Relaxed structures from a DFT study of Si at the coincidence interface of Al(111) with Ti-terminated TiN(111)

They can include metastable forms and reference structures, such as a clean host or a free molecule. Learned potentials proposed many of the starting structures, and made any amorphous part.

A slab (Al77N36SiTi48, net moment 7.2 μB), relaxed in r2SCAN with the first 37 atoms held:
162
Lattice="9.8873 2.4465 0 -7.0623 7.3394 0 0 0 34.39" pbc="T T F"
N 0.51 1.651 12.613
N 8.289 2.085 12.632
N -2.309 2.472 12.582
N 5.453 2.889 12.619
N 2.589 3.69 12.619
N -0.232 4.516 12.582
N -3.04 5.293 12.582
N 4.727 5.708 12.613
N -5.85 6.095 12.632
N 1.868 6.548 12.632
N -0.93 7.368 12.613
N -3.735 8.148 12.619
Ti 4.965 1.277 13.782
Ti 2.176 2.038 13.782
Ti -0.648 2.907 13.762
Ti 7.121 3.331 13.797
Ti -3.494 3.637 13.762
Ti 4.229 4.073 13.782
Ti 1.372 4.914 13.797
Ti -1.438 5.737 13.762
Ti -4.186 6.482 13.797
Ti 3.514 6.868 13.76
Ti -6.95 7.361 13.76
Ti 0.68 7.838 13.76
Al 3.79 2.463 16.039
Al 6.525 2.105 16.068
Al -1.913 2.465 16.087
Al 0.879 2.618 16.066
Al -0.423 4.862 16.087
Al 5.38 4.905 16.066
Al -3.244 4.954 16.087
Al 2.732 5.011 16.068
Al -1.952 7.204 16.066
Al -4.95 7.612 16.068
Al 9.144 2.447 16.217
Al 1.126 7.108 16.217
Al 3.923 7.62 16.217
Ti 0.024 0.018 6.502
Ti 4.966 1.243 6.5
Ti 2.143 2.056 6.5
Ti -0.682 2.872 6.501
Ti 7.084 3.28 6.501
Ti -3.509 3.687 6.501
Ti 4.259 4.094 6.5
Ti 1.436 4.91 6.501
Ti -1.39 5.728 6.501
Ti -4.214 6.543 6.501
Ti 3.553 6.948 6.502
Ti 0.728 7.766 6.502
N 1.673 0.423 7.645
N -1.152 1.24 7.643
N 6.616 1.65 7.645
N 3.79 2.463 7.647
N 0.965 3.279 7.644
N -1.86 4.094 7.641
N 5.908 4.502 7.644
N -4.687 4.908 7.643
N 3.081 5.317 7.645
N 0.258 6.135 7.643
N -2.567 6.949 7.644
N 2.377 8.172 7.644
Ti 3.319 0.832 8.864
Ti 0.497 1.647 8.862
Ti 8.266 2.056 8.863
Ti -2.329 2.462 8.86
Ti 5.438 2.871 8.865
Ti 2.612 3.687 8.865
Ti -0.212 4.505 8.86
Ti -3.04 5.316 8.86
Ti 4.729 5.723 8.862
Ti -5.863 6.13 8.863
Ti 1.904 6.543 8.864
Ti -0.92 7.359 8.862
N 0.029 0.014 10.134
N 4.968 1.244 10.135
N 2.145 2.052 10.135
N -0.679 2.871 10.124
N 7.09 3.282 10.13
N -3.511 3.683 10.125
N 4.256 4.093 10.135
N 1.431 4.912 10.131
N -1.391 5.729 10.125
N -4.214 6.536 10.131
N 3.549 6.945 10.134
N 0.729 7.77 10.134
Ti -1.146 1.236 11.402
Ti 6.62 1.66 11.4
Ti 3.79 2.463 11.402
Ti 0.968 3.274 11.397
Ti -1.861 4.094 11.385
Ti 5.904 4.5 11.397
Ti -4.693 4.904 11.402
Ti 3.07 5.315 11.4
Ti 0.258 6.141 11.402
Ti -2.565 6.952 11.397
Ti -5.384 7.752 11.4
Ti 2.378 8.171 11.407
Al -0.46 1.647 18.43
Al 5.183 1.636 18.422
Al 2.379 1.672 18.423
Al -1.862 4.099 18.418
Al 0.997 4.097 18.41
Al 3.813 4.088 18.424
Al 6.605 4.074 18.414
Al -0.44 6.528 18.43
Al -3.284 6.563 18.411
Al 5.21 6.564 18.428
Al 2.425 6.536 18.484
Al -6.104 6.592 18.482
Al 0.931 8.955 18.484
Al -0.453 3.297 20.703
Al 2.378 3.295 20.745
Al 5.196 3.287 20.731
Al 8.013 3.285 20.731
Al -4.68 5.737 20.738
Al -1.877 5.735 20.724
Al 0.953 5.733 20.738
Al 6.612 5.734 20.707
Al -3.285 8.184 20.743
Al 0.958 0.849 20.759
Al 3.796 5.729 20.753
Al -0.473 8.17 20.755
Al 2.364 8.18 20.77
Al -1.883 2.478 23.011
Al 0.942 2.49 23.03
Al -3.281 4.938 23.049
Al -0.465 4.941 23.037
Al 3.784 7.386 23.048
Al 3.774 2.48 23.053
Al 6.591 2.479 23.053
Al 9.422 2.491 23.084
Al 2.351 4.929 23.057
Al 5.189 4.94 23.05
Al -4.691 7.374 23.065
Al -1.88 7.373 23.062
Al 0.939 7.374 23.059
Al 2.322 1.704 25.309
Al -1.869 4.094 25.313
Al 3.77 4.147 25.318
Al 6.596 4.116 25.323
Al -0.485 1.703 25.367
Al 5.176 1.674 25.37
Al 0.911 4.131 25.36
Al -6.094 6.581 25.39
Al -3.274 6.563 25.383
Al -0.469 6.582 25.389
Al 2.384 6.584 25.352
Al 5.215 6.605 25.361
Al 0.944 9.01 25.368
Al 0.83 0.938 27.627
Al 3.603 1.112 27.624
Al 2.323 3.439 27.62
Al 5.146 3.366 27.634
Al -1.652 5.413 27.632
Al 6.651 5.662 27.611
Al 7.956 3.214 27.666
Al 1.042 5.813 27.655
Al 3.885 5.844 27.668
Al 2.385 8.202 27.707
Al -4.591 5.872 27.81
Al -0.645 8.128 27.82
Si -2.615 6.919 29.309

A slab (Al77N36SiTi48, net moment 7.2 μB), relaxed in r2SCAN with the first 37 atoms held:
162
Lattice="9.8873 2.4465 0 -7.0623 7.3394 0 0 0 34.39" pbc="T T F"
N 0.51 1.651 12.613
N 8.289 2.085 12.632
N -2.309 2.472 12.582
N 5.453 2.889 12.619
N 2.589 3.69 12.619
N -0.232 4.516 12.582
N -3.04 5.293 12.582
N 4.727 5.708 12.613
N -5.85 6.095 12.632
N 1.868 6.548 12.632
N -0.93 7.368 12.613
N -3.735 8.148 12.619
Ti 4.965 1.277 13.782
Ti 2.176 2.038 13.782
Ti -0.648 2.907 13.762
Ti 7.121 3.331 13.797
Ti -3.494 3.637 13.762
Ti 4.229 4.073 13.782
Ti 1.372 4.914 13.797
Ti -1.438 5.737 13.762
Ti -4.186 6.482 13.797
Ti 3.514 6.868 13.76
Ti -6.95 7.361 13.76
Ti 0.68 7.838 13.76
Al 3.79 2.463 16.039
Al 6.525 2.105 16.068
Al -1.913 2.465 16.087
Al 0.879 2.618 16.066
Al -0.423 4.862 16.087
Al 5.38 4.905 16.066
Al -3.244 4.954 16.087
Al 2.732 5.011 16.068
Al -1.952 7.204 16.066
Al -4.95 7.612 16.068
Al 9.144 2.447 16.217
Al 1.126 7.108 16.217
Al 3.923 7.62 16.217
Ti 0.024 0.018 6.501
Ti 4.966 1.243 6.499
Ti 2.143 2.056 6.499
Ti -0.682 2.872 6.5
Ti 7.084 3.28 6.501
Ti -3.509 3.687 6.5
Ti 4.259 4.094 6.5
Ti 1.436 4.91 6.501
Ti -1.389 5.728 6.5
Ti -4.213 6.543 6.501
Ti 3.554 6.948 6.502
Ti 0.729 7.766 6.502
N 1.673 0.423 7.645
N -1.152 1.24 7.643
N 6.616 1.651 7.645
N 3.79 2.464 7.646
N 0.966 3.279 7.644
N -1.86 4.094 7.641
N 5.908 4.502 7.644
N -4.687 4.908 7.643
N 3.081 5.317 7.645
N 0.258 6.135 7.643
N -2.567 6.949 7.644
N 2.377 8.172 7.643
Ti 3.319 0.832 8.864
Ti 0.497 1.647 8.862
Ti 8.266 2.056 8.863
Ti -2.329 2.462 8.86
Ti 5.438 2.871 8.864
Ti 2.612 3.687 8.864
Ti -0.212 4.505 8.86
Ti -3.04 5.317 8.86
Ti 4.729 5.723 8.862
Ti -5.863 6.13 8.863
Ti 1.904 6.543 8.863
Ti -0.919 7.359 8.862
N 0.029 0.014 10.134
N 4.968 1.244 10.135
N 2.145 2.052 10.135
N -0.679 2.871 10.124
N 7.09 3.282 10.13
N -3.51 3.683 10.124
N 4.256 4.093 10.135
N 1.431 4.912 10.13
N -1.391 5.729 10.124
N -4.214 6.536 10.131
N 3.549 6.945 10.134
N 0.729 7.77 10.134
Ti -1.146 1.236 11.402
Ti 6.62 1.66 11.4
Ti 3.79 2.463 11.402
Ti 0.968 3.274 11.397
Ti -1.861 4.093 11.385
Ti 5.904 4.5 11.398
Ti -4.692 4.904 11.402
Ti 3.07 5.314 11.401
Ti 0.258 6.141 11.402
Ti -2.565 6.952 11.397
Ti -5.383 7.752 11.4
Ti 2.377 8.171 11.406
Al -0.464 1.649 18.43
Al 5.174 1.634 18.42
Al 2.367 1.669 18.425
Al -1.863 4.094 18.419
Al 0.986 4.099 18.409
Al 3.8 4.092 18.425
Al 6.596 4.073 18.408
Al -0.448 6.528 18.426
Al -3.298 6.562 18.41
Al 5.208 6.562 18.431
Al 2.418 6.536 18.484
Al -6.114 6.588 18.489
Al 0.925 8.955 18.483
Al -0.466 3.29 20.72
Al 2.358 3.289 20.735
Al 5.177 3.288 20.725
Al 7.997 3.289 20.729
Al -4.695 5.741 20.742
Al -1.888 5.738 20.706
Al 0.943 5.732 20.74
Al 3.782 5.735 20.749
Al 6.602 5.732 20.709
Al -3.302 8.185 20.745
Al 0.946 0.854 20.761
Al -0.491 8.177 20.754
Al 2.358 8.184 20.765
Al 6.571 2.493 23.046
Al -0.495 4.926 23.028
Al 2.338 4.933 23.036
Al 5.168 4.939 23.044
Al 0.905 7.374 23.042
Al -1.893 2.501 23.055
Al 0.935 2.483 23.056
Al 3.748 2.481 23.058
Al 9.416 2.496 23.052
Al -3.32 4.938 23.051
Al -4.71 7.381 23.07
Al -1.909 7.377 23.051
Al 3.761 7.39 23.053
Al 5.149 1.688 25.347
Al 0.901 4.142 25.324
Al 3.748 4.144 25.309
Al 6.576 4.14 25.331
Al -0.536 6.563 25.349
Al 2.311 6.577 25.31
Al 0.902 9.014 25.319
Al -0.499 1.682 25.364
Al 2.33 1.681 25.383
Al -1.913 4.15 25.367
Al -6.143 6.585 25.389
Al -3.306 6.565 25.411
Al 5.161 6.583 25.352
Al 2.327 3.349 27.628
Al 7.957 3.255 27.648
Al -0.52 3.361 27.648
Al 5.151 3.354 27.639
Al 3.687 5.738 27.634
Al 0.878 5.77 27.623
Al -0.476 8.2 27.628
Al 2.342 8.183 27.644
Al -4.73 5.652 27.72
Al 6.578 5.72 27.652
Al -3.242 8.265 27.713
Al 0.832 0.935 27.762
Si -4.699 7.368 29.477
